Relaxed point defects in CaMg9Si10As20 (P21)

Each is one defect in a periodic cell, named by the atoms that it adds and removes. Nearby atoms may have rearranged, and its site needn't be the most stable one. Unless it was free, the lattice is the bulk crystal's, which may come from another functional.

One interstitial Si atom (As80Ca4Mg36Si41, charge +2), loosely relaxed in r2SCAN:
161
Lattice="0 13.1951 0 2.6472 0 15.8804 18.1685 0 0.0055" pbc="T T T"
Mg 7.967 0.037 0.149
As 7.688 2.65 0.182
Mg 8.133 6.452 0.247
As 7.616 9.106 0.235
As 2.827 5.551 0.276
As 2.902 12.675 0.382
Mg 3.157 2.661 0.503
Mg 3.098 10.099 0.639
As 0.773 8.964 0.742
Si 0.657 0.022 0.84
As 0.64 2.378 0.774
Si 0.742 6.595 0.84
Ca 5.113 7.235 1.157
As 12.031 2.362 1.575
Si 14.188 3.305 1.625
As 14.017 5.669 1.648
As 12.016 8.983 1.567
Si 14.184 9.897 1.611
As 14.004 12.26 1.641
Si 11.879 6.618 1.671
Si 11.853 13.193 1.667
Si 7.055 3.381 2.346
Si 7.045 10.003 2.381
As 7.318 12.338 2.481
Si 2.911 4.604 2.564
As 7.09 5.722 2.573
As 4.746 2.761 2.699
As 4.711 9.594 2.724
Ca 4.554 12.849 2.674
As 18.24 5.958 3.04
Mg 18.03 9.855 3.039
As 18.26 12.476 3.032
Mg 18.068 3.342 3.081
As 15.53 2.613 3.429
Mg 15.685 6.614 3.418
As 15.498 9.217 3.437
Mg 15.716 13.189 3.413
As 10.912 5.917 3.703
As 10.956 12.518 3.741
Mg 11.034 3.3 3.798
Mg 11.035 9.896 3.821
As 8.564 2.399 3.856
As 8.552 8.996 3.868
Si 8.689 6.629 4.016
Si 8.743 0.032 4.071
As 3.612 5.693 4.622
As 1.592 9.012 4.828
Si 1.373 0.026 4.892
As 1.592 2.395 4.878
Si 3.77 3.26 4.864
Si 1.416 6.655 4.868
Si 3.731 9.959 4.856
As 3.466 12.252 5.233
Si 14.777 3.321 5.543
Si 14.783 9.921 5.568
As 14.892 5.687 5.7
As 14.869 12.285 5.693
Mg 12.448 0.023 5.786
Mg 12.441 6.598 5.764
As 12.54 2.633 5.862
As 12.552 9.209 5.882
Mg 7.775 3.32 6.146
As 7.963 5.924 6.156
Mg 7.72 9.907 6.158
As 7.93 12.52 6.181
Mg 5.458 6.609 6.448
Mg 5.442 0.028 6.63
As 5.241 2.633 6.564
As 5.184 9.207 6.55
As 18.634 5.901 6.9
As 18.55 12.55 6.933
As 16.259 2.393 7.085
Mg 18.724 3.283 7.13
As 16.313 9 7.081
Mg 18.767 9.939 7.072
Si 16.395 6.635 7.23
Si 16.32 0.027 7.269
As 9.417 2.387 7.941
Si 11.564 3.323 7.901
As 9.412 8.992 7.933
Si 11.564 9.918 7.909
Si 9.267 0.021 8.009
As 11.411 5.69 7.973
Si 9.266 6.63 8.005
As 11.415 12.284 7.981
Si 4.464 3.325 8.686
As 4.508 5.702 8.724
Si 4.437 9.923 8.693
As 4.504 12.292 8.843
Mg 2.028 0.003 8.908
Mg 2.039 6.612 8.905
As 2.252 2.622 9.037
As 2.211 9.222 9.041
Mg 15.367 3.351 9.312
As 15.658 5.936 9.368
Mg 15.427 9.872 9.354
As 15.605 12.491 9.403
As 12.884 2.594 9.725
As 12.885 9.197 9.735
Mg 13.109 6.588 9.756
Mg 13.08 13.173 9.791
As 8.251 5.909 10.021
As 8.268 12.519 10.042
Mg 8.36 3.302 10.128
Mg 8.372 9.913 10.124
As 5.941 2.376 10.234
As 5.938 8.993 10.237
Si 6.02 6.631 10.273
Si 6.027 0.001 10.36
As 17.348 2.312 10.66
As 17.265 8.941 10.964
Si 17.048 0.033 11.113
Si 19.414 3.315 11.071
As 19.203 5.672 11.12
Si 19.387 9.897 11.089
As 19.189 12.257 11.138
Si 17.042 6.607 11.161
Si 12.088 3.306 11.831
Si 12.091 9.875 11.858
As 12.231 5.663 12.035
Mg 9.783 6.582 12.084
As 12.216 12.241 12.066
Mg 9.766 13.186 12.125
As 9.864 2.625 12.166
As 9.848 9.192 12.177
As 5.256 5.89 12.406
Mg 5.032 3.276 12.482
Mg 5.082 9.836 12.547
As 5.281 12.458 12.473
As 2.527 2.574 12.929
Mg 2.721 6.584 12.89
As 2.556 9.186 12.92
Mg 2.743 13.15 12.902
Ca 16.239 2.927 13.232
As 16.031 5.903 13.182
As 16.045 12.796 13.232
As 13.478 2.359 13.413
As 13.514 8.923 13.423
Ca 16.178 9.901 13.429
Si 13.791 6.581 13.528
Si 13.728 0.024 13.567
As 6.86 2.34 14.111
Si 8.986 3.32 14.232
Si 6.613 6.538 14.202
Si 6.641 13.183 14.229
Si 8.964 9.871 14.251
As 8.803 5.695 14.374
As 6.793 8.925 14.409
As 8.786 12.238 14.385
Si 20.022 3.333 15.083
Si 20.049 9.869 15.094
As 20.044 5.697 15.189
As 20.029 12.236 15.183
Mg 17.621 0.001 15.328
Mg 17.559 6.519 15.253
As 17.866 2.59 15.532
As 17.892 9.103 15.554
Mg 12.909 3.264 15.748
As 13.233 5.851 15.717
As 13.12 12.464 15.738
Mg 12.83 9.838 15.751

One interstitial Si atom (As80Ca4Mg36Si41, charge +1, atomic moments summing to 0.4 μB), loosely relaxed in r2SCAN:
161
Lattice="0 13.1951 0 2.6472 0 15.8804 18.1685 0 0.0055" pbc="T T T"
Mg 7.961 0.07 0.151
As 7.672 2.679 0.182
Mg 8.099 6.441 0.214
As 7.625 9.127 0.216
As 2.905 5.597 0.419
As 2.921 12.65 0.381
Mg 3.166 2.853 0.484
Mg 3.106 10.082 0.599
As 0.671 2.369 0.786
As 0.792 8.932 0.751
Si 0.69 0.012 0.853
Si 0.783 6.553 0.876
Ca 5.111 7.269 1.135
As 12.038 2.368 1.571
Si 14.198 3.304 1.631
As 14.022 5.67 1.644
As 12.026 8.986 1.556
Si 14.195 9.894 1.61
As 14.01 12.259 1.644
Si 11.858 0.003 1.667
Si 11.881 6.62 1.661
Si 7.005 3.382 2.352
Si 7.045 10.013 2.366
As 7.304 12.352 2.477
As 7.064 5.73 2.564
As 4.701 2.737 2.728
Si 2.808 4.534 2.686
As 4.711 9.61 2.715
Ca 4.528 12.858 2.699
Mg 18.049 9.837 3.036
As 18.266 12.459 3.043
Mg 18.129 3.314 3.116
As 18.229 5.941 3.072
As 15.551 2.615 3.431
Mg 15.686 6.6 3.428
As 15.508 9.208 3.438
Mg 15.729 13.188 3.414
As 10.906 5.917 3.688
As 10.952 12.521 3.737
As 8.552 2.409 3.846
Mg 11.023 3.299 3.793
Mg 11.031 9.898 3.807
As 8.551 8.997 3.852
Si 8.679 6.628 3.991
Si 8.736 0.043 4.061
As 3.582 5.667 4.703
As 1.596 8.986 4.837
Si 3.706 3.254 4.876
Si 1.403 6.63 4.907
Si 3.734 9.943 4.852
Si 1.356 13.181 4.938
As 1.547 2.336 4.969
As 3.453 12.225 5.262
Si 14.779 3.31 5.541
Si 14.785 9.917 5.564
As 14.88 5.677 5.708
Mg 12.434 6.598 5.748
As 14.867 12.282 5.693
Mg 12.444 0.021 5.781
As 12.537 2.631 5.857
As 12.552 9.211 5.87
Mg 7.748 3.313 6.139
As 7.97 5.921 6.135
Mg 7.725 9.903 6.144
As 7.937 12.515 6.171
Mg 5.464 6.609 6.393
As 5.226 2.6 6.547
As 5.191 9.206 6.544
Mg 5.445 0.012 6.629
As 18.607 5.897 6.937
As 18.527 12.493 6.968
As 16.244 2.381 7.101
As 16.302 8.987 7.085
Mg 18.764 9.892 7.081
Mg 18.705 3.28 7.182
Si 16.373 6.624 7.246
Si 16.313 0.013 7.281
As 9.41 2.393 7.931
Si 11.559 3.326 7.894
As 9.416 8.992 7.92
Si 11.567 9.92 7.898
Si 9.264 0.026 8
As 11.419 5.693 7.96
Si 9.271 6.628 7.983
As 11.415 12.287 7.979
As 4.503 5.693 8.64
Si 4.473 3.315 8.66
Si 4.443 9.924 8.684
As 4.5 12.291 8.844
Mg 2.049 6.595 8.91
Mg 2.024 13.194 8.907
As 2.26 2.616 9.05
As 2.222 9.207 9.043
Mg 15.361 3.347 9.325
As 15.645 5.932 9.387
Mg 15.433 9.874 9.356
As 15.597 12.491 9.419
As 12.876 2.602 9.725
As 12.894 9.202 9.722
Mg 13.099 6.592 9.76
Mg 13.075 13.184 9.792
As 8.248 5.918 9.988
As 8.265 12.522 10.031
Mg 8.355 3.312 10.122
Mg 8.375 9.914 10.112
As 5.936 2.384 10.235
Si 6.006 6.621 10.194
As 5.945 8.986 10.21
Si 6.024 0.01 10.358
As 17.357 2.309 10.66
As 17.279 8.934 10.953
Si 17.053 0.031 11.12
Si 19.427 3.31 11.083
As 19.21 5.668 11.133
Si 19.402 9.889 11.091
As 19.194 12.252 11.145
Si 17.048 6.602 11.166
Si 12.08 3.322 11.831
Si 12.1 9.886 11.844
As 12.219 5.679 12.038
Mg 9.769 0.013 12.109
Mg 9.752 6.599 12.083
As 12.221 12.251 12.065
As 9.857 2.645 12.166
As 9.861 9.215 12.166
As 5.263 5.905 12.309
Mg 5.03 3.305 12.473
Mg 5.105 9.83 12.534
As 5.294 12.458 12.471
As 2.534 2.565 12.943
Mg 2.76 6.575 12.885
As 2.569 9.182 12.925
Mg 2.758 13.14 12.911
Ca 16.25 2.932 13.233
As 16.039 5.91 13.192
As 16.051 12.796 13.24
As 13.483 2.375 13.408
As 13.531 8.935 13.408
Ca 16.203 9.894 13.421
Si 13.792 6.59 13.525
Si 13.732 0.038 13.567
As 6.845 2.356 14.109
Si 6.644 0.005 14.237
Si 8.966 3.354 14.23
Si 6.532 6.564 14.161
Si 8.97 9.911 14.233
As 8.758 5.721 14.349
As 6.816 8.945 14.376
As 8.804 12.277 14.368
Si 20.043 3.325 15.103
Si 20.075 9.858 15.109
As 20.091 5.686 15.192
As 20.049 12.229 15.198
Mg 17.64 0.001 15.335
Mg 17.602 6.508 15.256
As 17.877 2.593 15.536
As 17.909 9.099 15.554
Mg 12.899 3.275 15.749
As 13.223 5.865 15.712
Mg 12.833 9.849 15.739
As 13.118 12.479 15.738

As in place of one Ca atom (As81Ca3Mg36Si40, charge +1), relaxed in r2SCAN:
160
Lattice="0 13.1951 0 2.6472 0 15.8804 18.1685 0 0.0055" pbc="T T T"
As 7.701 9.172 0.149
As 7.693 2.624 0.169
Mg 7.918 6.569 0.177
Mg 7.928 13.188 0.194
As 2.9 12.414 0.354
As 2.928 5.911 0.463
Mg 3.208 3.306 0.612
Mg 3.176 9.824 0.621
As 0.779 2.392 0.731
Si 0.751 0.023 0.825
As 0.734 9.002 0.753
Si 0.724 6.646 0.856
As 12.028 2.375 1.523
As 12.015 8.975 1.538
Si 11.839 0.01 1.64
Si 14.187 3.307 1.592
As 13.991 5.672 1.613
Si 11.84 6.609 1.635
Si 14.176 9.903 1.589
As 13.989 12.267 1.63
Si 7.031 3.328 2.331
Si 7.087 9.833 2.332
As 7.205 5.703 2.549
As 4.652 6.601 2.518
As 7.237 12.185 2.503
Ca 4.566 13.093 2.531
As 4.779 2.748 2.648
As 4.755 9.226 2.738
Mg 18.049 3.276 3.018
As 18.239 5.903 3.013
Mg 18.026 9.929 3.027
As 18.261 12.539 3.015
Mg 15.709 -0.001 3.391
As 15.513 2.612 3.406
Mg 15.698 6.6 3.383
As 15.506 9.213 3.403
As 10.926 5.885 3.694
As 10.92 12.515 3.709
As 8.562 2.354 3.825
Mg 11.036 3.262 3.771
Mg 11.053 9.894 3.787
As 8.59 8.962 3.888
Si 8.721 6.61 4.095
Si 8.682 13.173 4.054
Si 3.803 3.364 4.682
As 3.645 5.791 4.746
Si 1.43 0.036 4.847
As 1.64 2.424 4.779
Si 1.415 6.664 4.792
As 1.579 9.016 4.801
Si 3.746 9.888 4.839
As 3.54 12.216 5.034
Si 14.791 3.323 5.529
Si 14.791 9.914 5.533
As 14.902 5.689 5.681
Mg 12.448 6.594 5.75
As 14.879 12.282 5.68
Mg 12.439 0.011 5.753
As 12.554 2.625 5.848
As 12.556 9.208 5.856
Mg 7.74 3.282 6.117
Mg 7.714 9.914 6.149
As 7.939 5.893 6.197
As 7.895 12.524 6.19
As 5.177 2.694 6.487
Mg 5.387 0.068 6.575
Mg 5.437 6.61 6.558
As 5.193 9.207 6.556
As 18.67 5.905 6.857
As 18.601 12.553 6.896
Mg 18.777 3.278 7.036
As 16.319 8.993 7.049
As 16.298 2.398 7.054
Mg 18.775 9.934 7.067
Si 16.36 0.031 7.234
Si 16.417 6.622 7.208
As 9.41 2.391 7.917
Si 11.56 3.321 7.88
As 9.404 8.992 7.925
Si 11.557 9.915 7.884
Si 9.256 0.025 8
As 11.41 5.689 7.956
Si 9.262 6.627 8.013
As 11.405 12.283 7.951
Si 4.447 3.343 8.655
Si 4.461 9.939 8.687
As 4.499 5.711 8.816
As 4.509 12.311 8.822
Mg 2.03 0.008 8.914
Mg 2.029 6.627 8.907
As 2.235 2.627 9.014
As 2.24 9.241 9.031
Mg 15.393 3.319 9.297
As 15.666 5.916 9.346
Mg 15.396 9.905 9.292
As 15.627 12.512 9.372
As 12.883 2.604 9.704
Mg 13.117 6.585 9.731
As 12.882 9.198 9.707
Mg 13.087 13.184 9.75
As 8.257 5.921 10.036
As 8.257 12.524 10.029
Mg 8.373 3.314 10.115
Mg 8.374 9.914 10.13
As 5.942 2.402 10.196
As 5.94 9 10.24
Si 6.022 0.034 10.349
Si 6.022 6.631 10.359
As 17.321 2.328 10.754
As 17.32 8.92 10.763
Si 17.037 0.029 11.131
Si 19.416 3.314 11.061
As 19.203 5.674 11.129
Si 17.049 6.616 11.128
Si 19.409 9.917 11.076
As 19.189 12.274 11.143
Si 12.083 3.308 11.819
Si 12.088 9.896 11.829
As 12.238 5.671 12.007
As 12.227 12.259 12.027
Mg 9.778 6.589 12.096
Mg 9.774 13.19 12.1
As 9.858 2.616 12.164
As 9.86 9.21 12.177
Mg 5.09 3.285 12.492
As 5.292 5.905 12.506
Mg 5.085 9.903 12.522
As 5.291 12.518 12.477
As 2.56 2.595 12.905
Mg 2.759 6.587 12.89
As 2.557 9.201 12.918
Mg 2.752 13.176 12.904
As 16.034 6.034 13.201
As 16.029 12.676 13.214
Ca 16.25 3.086 13.293
Ca 16.249 9.738 13.284
As 13.521 2.364 13.366
As 13.533 8.957 13.375
Si 13.74 0.023 13.544
Si 13.75 6.612 13.54
Si 8.954 3.308 14.233
Si 8.959 9.915 14.243
Si 6.619 0.003 14.296
As 6.8 2.374 14.274
As 8.791 5.674 14.34
Si 6.641 6.617 14.324
As 6.809 8.977 14.284
As 8.787 12.283 14.352
Si 20.08 3.316 15.086
Si 20.056 9.927 15.089
As 20.079 5.684 15.186
As 20.037 12.293 15.196
Mg 17.615 6.561 15.268
Mg 17.597 13.176 15.293
As 17.916 2.565 15.533
As 17.897 9.153 15.525
Mg 12.883 3.288 15.696
As 13.107 5.898 15.717
Mg 12.88 9.89 15.701
As 13.103 12.5 15.719

As in place of one Ca atom (As81Ca3Mg36Si40, charge +3), relaxed in r2SCAN:
160
Lattice="0 13.1951 0 2.6472 0 15.8804 18.1685 0 0.0055" pbc="T T T"
Mg 7.957 6.624 0.038
As 7.729 9.203 0.118
As 7.687 2.645 0.154
Mg 7.926 13.192 0.177
As 2.941 12.461 0.37
As 3.053 5.886 0.544
Mg 3.225 3.215 0.608
Mg 3.185 9.882 0.6
Si 0.766 0.005 0.843
As 0.79 2.374 0.765
As 0.766 9.035 0.801
Si 0.792 6.696 0.992
As 12.041 2.37 1.503
As 12.005 8.987 1.543
Si 11.839 0.007 1.626
Si 14.191 3.316 1.598
As 13.974 5.679 1.631
Si 11.816 6.628 1.603
Si 14.177 9.896 1.582
As 13.989 12.262 1.616
Si 6.987 3.303 2.3
Si 7.101 9.835 2.293
As 7.1 5.74 2.411
As 7.189 12.182 2.479
As 4.627 6.621 2.551
Ca 4.541 13.137 2.588
As 4.754 2.765 2.66
As 4.751 9.177 2.731
Mg 18.045 3.24 3.046
As 18.258 12.539 3.029
As 18.237 5.875 3.07
Mg 18.01 9.939 3.065
As 15.51 2.606 3.405
Mg 15.678 6.603 3.404
As 15.5 9.21 3.402
Mg 15.692 13.183 3.397
As 10.757 5.856 3.593
Mg 11.024 3.232 3.744
As 10.893 12.531 3.693
As 8.535 2.362 3.795
Mg 11.053 9.911 3.789
As 8.563 9.003 3.89
Si 8.649 13.167 4.034
Si 8.594 6.668 4.083
Si 3.793 3.326 4.706
As 3.659 5.775 4.745
As 1.642 2.39 4.8
Si 1.396 6.656 4.835
As 1.559 8.998 4.836
Si 3.726 9.832 4.886
Si 1.422 13.191 4.868
As 3.536 12.152 5.051
Si 14.783 3.316 5.524
Si 14.776 9.898 5.529
Mg 12.426 0.012 5.743
As 14.876 5.681 5.691
Mg 12.383 6.556 5.693
As 14.865 12.266 5.684
As 12.542 2.63 5.826
As 12.543 9.177 5.838
Mg 7.738 3.249 6.11
As 7.901 5.866 6.174
Mg 7.691 9.94 6.161
As 7.878 12.541 6.179
As 5.172 2.69 6.502
Mg 5.376 0.053 6.592
Mg 5.439 6.598 6.633
As 5.193 9.183 6.584
As 18.67 5.873 6.891
As 18.594 12.536 6.917
As 16.284 2.382 7.047
As 16.307 8.983 7.046
Mg 18.765 3.239 7.066
Mg 18.759 9.924 7.116
Si 16.347 0.017 7.236
Si 16.402 6.619 7.212
As 9.411 2.381 7.902
Si 11.555 3.316 7.865
As 11.393 5.683 7.926
As 9.39 8.988 7.903
Si 11.55 9.898 7.866
As 11.399 12.267 7.936
Si 9.255 0.018 7.987
Si 9.248 6.628 7.978
Si 4.441 3.326 8.678
Si 4.455 9.93 8.711
As 4.497 12.302 8.837
As 4.479 5.695 8.879
Mg 2.016 13.193 8.942
As 2.234 2.616 9.04
Mg 2.007 6.621 8.955
As 2.24 9.229 9.061
Mg 15.388 3.31 9.29
Mg 15.386 9.897 9.294
As 15.678 5.905 9.354
As 15.629 12.501 9.377
As 12.882 2.595 9.683
Mg 13.119 6.579 9.696
As 12.875 9.187 9.689
Mg 13.087 13.173 9.732
As 8.257 5.909 10
As 8.255 12.517 10.014
Mg 8.383 3.304 10.1
Mg 8.386 9.911 10.121
As 5.956 2.393 10.193
As 5.952 8.998 10.252
Si 6.024 0.026 10.351
Si 6.04 6.633 10.384
As 17.332 2.311 10.722
As 17.329 8.91 10.746
Si 17.034 0.022 11.138
Si 19.414 3.305 11.086
Si 17.054 6.614 11.144
Si 19.406 9.917 11.098
As 19.202 5.661 11.178
As 19.185 12.27 11.17
Si 12.097 3.308 11.799
Si 12.106 9.898 11.815
As 12.268 5.669 11.987
Mg 9.817 6.603 12.015
As 12.243 12.257 12.016
As 9.873 2.614 12.142
Mg 9.794 13.189 12.063
As 9.878 9.216 12.166
Mg 5.089 3.284 12.474
Mg 5.087 9.905 12.522
As 5.291 12.517 12.482
As 5.306 5.909 12.554
As 2.572 2.592 12.924
Mg 2.776 6.612 12.889
As 2.564 9.21 12.94
Mg 2.754 13.168 12.922
As 16.067 6.03 13.22
As 16.04 12.688 13.231
Ca 16.258 3.075 13.261
Ca 16.286 9.748 13.279
As 13.523 2.366 13.354
As 13.563 8.958 13.352
Si 13.748 0.028 13.535
Si 13.783 6.615 13.516
As 6.807 2.383 14.245
Si 8.961 3.307 14.196
Si 8.979 9.94 14.22
Si 6.637 0.011 14.278
As 8.843 5.675 14.262
Si 6.727 6.648 14.324
As 6.83 9 14.289
As 8.804 12.304 14.32
Si 20.127 3.309 15.112
Si 20.063 9.917 15.114
As 20.274 5.683 15.243
As 20.046 12.286 15.22
Mg 17.612 0.026 15.299
Mg 17.696 6.521 15.288
As 17.933 2.632 15.519
As 17.915 9.12 15.536
Mg 12.898 3.279 15.682
As 13.122 5.889 15.68
Mg 12.917 9.91 15.671
As 13.098 12.516 15.709

As in place of one Ca atom (As81Ca3Mg36Si40, charge -1), relaxed in r2SCAN:
160
Lattice="0 13.1951 0 2.6472 0 15.8804 18.1685 0 0.0055" pbc="T T T"
Mg 7.956 0.033 0.161
As 7.703 2.631 0.189
As 7.685 9.159 0.214
As 2.815 5.651 0.313
Mg 7.747 6.531 0.42
As 2.903 12.453 0.372
As 0.773 2.387 0.718
Mg 3.288 3.088 0.701
As 0.783 8.954 0.721
Mg 3.203 9.836 0.688
Si 0.74 0.022 0.812
Si 0.72 6.588 0.801
As 12.04 2.375 1.519
As 12.039 8.969 1.529
Si 14.203 3.292 1.599
As 13.992 5.657 1.605
Si 11.839 6.598 1.645
Si 14.197 9.904 1.602
As 14.022 12.268 1.612
Si 11.87 0.007 1.65
As 3.862 6.9 2.24
Si 7.041 3.345 2.374
Si 7.133 9.964 2.383
As 7.401 12.3 2.496
As 4.862 2.457 2.697
As 6.929 5.686 2.745
As 4.836 9.519 2.726
Ca 4.61 12.697 2.654
Mg 18.053 3.3 3.001
As 18.206 5.914 2.965
Mg 18.085 9.875 3.013
As 18.273 12.501 2.998
As 15.522 2.608 3.426
Mg 15.694 6.602 3.371
As 15.53 9.22 3.419
Mg 15.737 13.187 3.383
As 10.958 5.911 3.713
As 11.002 12.507 3.733
Mg 11.07 3.3 3.773
Mg 11.059 9.875 3.79
As 8.621 2.399 3.853
As 8.622 8.935 3.871
Si 8.701 6.549 4.013
Si 8.788 0.045 4.075
As 3.615 5.728 4.469
Si 3.809 3.316 4.604
Si 1.444 6.642 4.723
Si 1.403 0.071 4.84
As 1.623 2.435 4.767
As 1.631 9.008 4.794
Si 3.782 9.978 4.79
As 3.467 12.262 5.249
Si 14.801 3.34 5.549
Si 14.805 9.92 5.549
As 14.908 5.706 5.685
As 14.894 12.291 5.676
Mg 12.474 0.027 5.775
Mg 12.455 6.605 5.764
As 12.566 2.638 5.866
As 12.57 9.216 5.872
Mg 7.737 3.334 6.113
Mg 7.737 9.889 6.122
As 7.958 5.936 6.181
As 7.946 12.517 6.175
Mg 5.395 6.576 6.324
As 5.167 2.719 6.468
As 5.201 9.205 6.508
Mg 5.457 0.123 6.563
As 18.672 5.937 6.825
As 18.578 12.563 6.884
Mg 18.785 3.321 7.012
Mg 18.804 9.941 7.016
As 16.31 2.413 7.072
As 16.332 9.009 7.07
Si 16.355 0.043 7.243
Si 16.434 6.634 7.211
As 9.41 2.405 7.924
Si 11.564 3.333 7.897
As 9.416 9.005 7.943
Si 11.568 9.926 7.899
Si 9.267 0.033 8.006
As 11.418 5.701 7.973
Si 9.262 6.635 8.009
As 11.422 12.296 7.967
Si 4.446 3.361 8.632
Si 4.477 9.937 8.643
As 4.527 5.738 8.704
Mg 2.07 0.003 8.847
As 4.555 12.315 8.791
Mg 2.043 6.63 8.866
As 2.228 2.631 8.993
As 2.247 9.251 9.003
Mg 15.426 3.32 9.328
As 15.655 5.929 9.349
Mg 15.406 9.922 9.31
As 15.625 12.529 9.383
As 12.9 2.614 9.715
As 12.887 9.211 9.73
Mg 13.115 6.596 9.754
Mg 13.088 13.193 9.776
As 8.256 5.932 10.035
As 8.272 12.536 10.042
Mg 8.369 3.32 10.126
Mg 8.365 9.923 10.136
As 5.931 2.409 10.193
As 5.934 9.007 10.227
Si 6.012 6.638 10.306
Si 6.03 0.034 10.353
As 17.321 8.948 10.794
As 17.286 2.354 10.89
Si 19.411 3.311 11.046
Si 19.425 9.93 11.049
Si 17.047 0.026 11.141
As 19.194 5.678 11.095
Si 17.042 6.639 11.122
As 19.212 12.293 11.091
Si 12.091 3.296 11.835
Si 12.058 9.906 11.843
As 12.226 5.664 12.018
Mg 9.766 6.588 12.119
As 12.22 12.269 12.05
Mg 9.76 13.182 12.139
As 9.863 2.609 12.176
As 9.833 9.21 12.193
Mg 5.097 3.287 12.502
As 5.283 5.903 12.454
Mg 5.107 9.875 12.538
As 5.304 12.499 12.477
As 2.564 2.593 12.888
Mg 2.748 6.578 12.867
As 2.562 9.196 12.891
Mg 2.764 13.17 12.879
As 16.001 6.133 13.223
As 16.036 12.585 13.195
Ca 16.212 9.629 13.331
As 13.538 2.35 13.381
Ca 16.226 3.224 13.393
As 13.475 8.968 13.405
Si 13.771 0.003 13.555
Si 13.685 6.628 13.585
As 6.819 2.359 14.262
Si 8.973 3.306 14.254
Si 6.627 6.556 14.311
As 6.791 8.93 14.338
Si 8.952 9.874 14.292
Si 6.626 13.189 14.304
As 8.798 5.67 14.363
As 8.781 12.248 14.384
Si 20.076 3.318 15.065
As 20.01 5.681 15.137
Si 20.09 9.899 15.079
As 20.057 12.267 15.166
Mg 17.597 6.584 15.283
Mg 17.609 13.133 15.252
As 17.931 2.517 15.549
As 17.921 9.16 15.541
Mg 12.868 3.305 15.707
Mg 12.841 9.881 15.743
As 13.127 12.492 15.728
As 13.026 5.924 15.768

As in place of one Ca atom (As81Ca3Mg36Si40, charge -3), loosely relaxed in r2SCAN:
160
Lattice="0 13.1951 0 2.6472 0 15.8804 18.1685 0 0.0055" pbc="T T T"
Mg 7.962 0.103 0.173
As 7.685 2.703 0.226
As 7.711 9.186 0.182
Mg 7.725 6.554 0.43
As 2.868 12.334 0.359
Si 0.499 6.63 0.602
As 0.87 2.423 0.68
As 0.706 8.982 0.651
Mg 3.222 9.668 0.738
Si 0.765 0.048 0.801
Mg 3.371 3.432 1.039
As 12.081 2.407 1.537
As 12.073 8.983 1.539
Si 14.26 3.308 1.644
Si 14.233 9.923 1.626
As 14.042 12.289 1.63
Si 11.894 0.037 1.668
As 14.06 5.685 1.707
Si 11.884 6.61 1.685
As 3.835 6.125 1.866
Si 7.022 3.364 2.439
Si 7.146 9.977 2.353
As 7.433 12.315 2.487
Ca 4.628 12.617 2.602
As 4.919 9.396 2.705
As 6.909 5.723 2.767
As 18.322 5.911 2.816
As 4.921 2.36 2.853
Mg 18.161 3.278 2.995
Mg 18.11 9.877 2.99
As 18.261 12.486 2.964
Mg 15.76 0.019 3.401
As 15.551 9.215 3.448
As 15.584 2.642 3.475
Mg 15.846 6.597 3.518
Si 2.303 6.564 3.591
As 10.956 5.921 3.734
As 11.013 12.541 3.747
Mg 11.117 3.307 3.813
As 8.649 8.945 3.843
Mg 11.068 9.908 3.786
As 8.656 2.432 3.877
Si 8.694 6.558 4.02
Si 8.793 0.073 4.078
As 1.854 8.812 4.43
Si 3.854 9.983 4.71
As 1.646 2.332 4.828
Si 3.847 3.237 4.772
Si 1.37 13.179 4.858
As 3.485 12.24 5.19
As 3.231 5.406 5.389
Si 14.863 3.339 5.622
Si 14.787 9.955 5.559
As 14.891 12.329 5.689
Mg 12.478 0.036 5.805
As 14.882 5.696 5.755
Mg 12.46 6.616 5.778
As 12.61 2.634 5.911
As 12.549 9.241 5.868
Mg 7.722 3.329 6.143
Mg 7.753 9.878 6.102
As 7.956 5.941 6.187
As 7.967 12.509 6.171
Mg 5.377 6.567 6.305
As 5.23 9.208 6.485
Mg 5.442 0.024 6.584
As 5.217 2.595 6.594
As 18.494 6.222 6.785
Mg 18.839 9.145 6.779
As 18.563 12.238 6.808
Mg 18.911 3.668 6.924
As 16.457 2.425 7.089
As 16.232 9.012 7.111
Si 16.444 0.021 7.223
Si 16.317 6.626 7.382
As 9.416 2.416 7.946
Si 11.575 3.344 7.921
As 9.41 9.006 7.944
Si 11.559 9.936 7.904
Si 9.264 0.045 8.009
As 11.424 5.717 7.991
Si 9.263 6.632 8.016
As 11.418 12.307 7.992
Si 4.481 9.93 8.615
Si 4.43 3.353 8.682
As 4.501 5.737 8.683
Mg 1.999 13.174 8.705
Mg 1.944 6.542 8.79
As 4.515 12.308 8.832
As 2.27 9.2 8.949
As 2.178 2.636 8.967
Mg 15.394 10.011 9.319
Mg 15.491 3.277 9.364
As 15.626 12.595 9.374
As 15.491 5.906 9.493
As 12.885 9.243 9.743
Mg 13.09 0.029 9.79
As 12.903 2.642 9.752
Mg 13.014 6.623 9.859
As 8.252 5.938 10.033
As 8.257 12.553 10.04
Mg 8.336 3.323 10.139
Mg 8.343 9.943 10.12
Si 5.999 6.638 10.234
As 5.928 9.008 10.209
As 5.892 2.43 10.29
Si 6.015 0.058 10.365
As 17.32 8.936 10.71
Si 19.386 3.308 11.046
Si 19.417 9.943 10.953
As 19.207 12.316 11.021
As 17.228 2.393 11.132
As 19.147 5.67 11.073
Si 17.005 6.643 11.128
Si 17.034 0.032 11.162
Si 12.035 9.95 11.84
Si 12.068 3.303 11.875
Mg 9.738 0.016 12.14
As 12.153 5.67 12.122
As 12.207 12.308 12.067
As 9.824 2.636 12.215
Mg 9.702 6.615 12.158
As 9.814 9.249 12.183
As 5.285 5.921 12.34
Mg 5.091 9.927 12.503
As 5.332 12.54 12.504
Mg 5.128 3.307 12.632
Mg 2.747 6.616 12.741
As 2.541 9.237 12.827
Mg 2.774 13.19 12.809
As 2.584 2.606 12.872
As 16.015 12.494 13.184
As 15.981 6.277 13.281
Ca 16.213 9.522 13.27
As 13.537 2.36 13.413
As 13.446 9.013 13.409
Si 13.786 0.008 13.57
Ca 16.173 3.401 13.593
Si 13.651 6.676 13.623
Si 6.568 6.672 14.154
Si 8.911 3.339 14.296
As 6.79 9.014 14.295
Si 8.96 9.938 14.283
Si 6.612 0.036 14.379
As 8.712 5.714 14.401
As 8.79 12.312 14.403
As 6.757 2.423 14.517
As 19.882 5.664 14.931
Si 20.077 9.983 15.008
Si 20.084 3.295 15.056
As 20.066 12.343 15.115
Mg 17.586 13.096 15.226
Mg 17.559 6.667 15.364
As 17.914 9.241 15.519
As 17.956 2.472 15.599
Mg 12.855 3.323 15.747
As 5.161 5.669 15.761
As 13.047 5.949 15.814
Mg 12.865 9.917 15.762
As 13.132 12.53 15.753
